Relaxed surfaces of Re2C (R3m)

Miller indices refer to the conventional cell with roughly a = 2.8 Å, c = 14.8 Å. A slab's termination, or an adsorbate's site, needn't be the most stable one. Unless it was free, the lattice is the bulk crystal's, which may come from another functional.

A (10-11) slab (6 C and 12 Re atoms), relaxed in r2SCAN with the first 6 atoms held:
18
Lattice="2.8389 0 0 -1.4194 5.0444 0 0 0 27.6776" pbc="T T F"
Re 1.419 2.03 12.112
Re 0 4.316 12.566
C 0 0.829 13.14
Re 0 2.429 14.538
Re 1.419 4.715 14.992
C 1.419 1.229 15.566
Re 1.417 1.315 7.362
Re -0.001 3.505 7.852
C 1.418 5.035 8.015
Re -0.001 1.619 9.664
Re 1.418 3.911 10.138
C 1.418 0.417 10.696
Re 1.42 2.814 16.975
Re 1.42 0.04 17.417
C 0.001 1.611 17.982
Re 0.002 3.23 19.421
Re -0.001 0.529 19.727
C 1.42 1.953 20.245

A (0001) slab (6 C and 12 Re atoms), relaxed in r2SCAN with the first 8 atoms held:
18
Lattice="2.8389 0 0 0 4.9171 0 0 0 29.4522" pbc="T T F"
C 0 1.639 12.237
C 1.419 4.098 12.237
Re 0 0 13.589
Re 1.419 2.459 13.589
Re 0 1.639 15.771
Re 1.419 4.098 15.771
C 1.419 0.82 17.215
C 0 3.278 17.215
C 0 4.793 7.583
Re 1.419 0.843 8.579
Re 0 3.202 8.674
Re 1.419 2.504 10.812
Re 0 4.878 10.781
Re 0 1.636 18.541
Re 1.419 4.105 18.587
Re 0 3.296 20.655
Re 1.419 0.834 20.815
C 0 4.823 21.86

A (10-14) slab (8 C and 16 Re atoms), relaxed in r2SCAN with the first 9 atoms held:
24
Lattice="2.8389 0 0 0 5.9599 0 0 0 29.5182" pbc="T T F"
Re 0 4.761 11.992
C 1.419 4.083 13.42
Re 0 2.426 13.53
Re 1.419 0.153 14.045
C 0 5.435 15.473
Re 1.419 3.778 15.583
Re 0 1.505 16.098
C 1.419 0.827 17.526
Re 0 5.13 17.636
C 0 5.905 7.33
Re 1.419 4.365 7.522
Re 0 2.015 7.874
C 1.419 1.386 9.277
Re 0 5.688 9.445
Re 1.419 3.416 9.909
C 0 2.731 11.363
Re 1.419 1.106 11.469
Re 1.419 2.853 18.157
C 0 2.212 19.599
Re 1.419 0.548 19.76
Re 0 4.24 20.198
Re 0 1.907 21.647
C 1.419 3.566 21.74
Re 1.419 5.586 22.141

A (01-15) slab (16 C and 32 Re atoms), relaxed in r2SCAN with the first 18 atoms held:
48
Lattice="5.6777 0 0 1.4194 6.4471 0 0 0 29.7048" pbc="T T F"
C 2.839 1.783 12.954
C 5.678 1.783 12.954
Re 1.419 3.348 13.181
Re 4.258 3.348 13.181
Re 1.419 6.074 13.302
Re 4.258 6.074 13.302
C 1.419 0.221 14.852
C 4.258 0.221 14.852
Re 2.839 1.785 15.079
Re 5.678 1.785 15.079
Re 2.839 4.511 15.2
Re 5.678 4.511 15.2
C 1.419 5.105 16.75
C 4.258 5.105 16.75
Re 1.419 0.222 16.977
Re 4.258 0.222 16.977
Re 1.419 2.949 17.098
Re 4.258 2.949 17.098
C 0.077 0.268 7.287
Re 1.514 1.656 7.529
Re 4.175 1.51 7.594
Re 4.238 3.99 7.688
Re 1.411 4.356 7.707
C 2.879 4.921 9.075
C 5.652 4.929 9.074
Re 0.023 0.053 9.403
Re 2.85 0.069 9.372
Re 5.727 2.743 9.486
Re 2.76 2.786 9.562
C 4.257 3.349 11.066
C 1.411 3.358 11.074
Re 2.844 4.923 11.282
Re 5.672 4.911 11.262
Re 1.425 1.187 11.41
Re 4.257 1.166 11.426
C 2.849 3.512 18.704
C 5.668 3.501 18.702
Re 1.416 5.107 18.873
Re 4.263 5.122 18.906
Re 5.691 1.334 18.997
Re 2.824 1.364 18.961
C 4.247 1.927 20.71
C 1.427 1.952 20.658
Re 2.856 3.501 20.72
Re 5.659 3.489 20.72
Re 2.856 6.374 20.749
Re 5.661 6.375 20.756
C 1.415 4.947 21.256
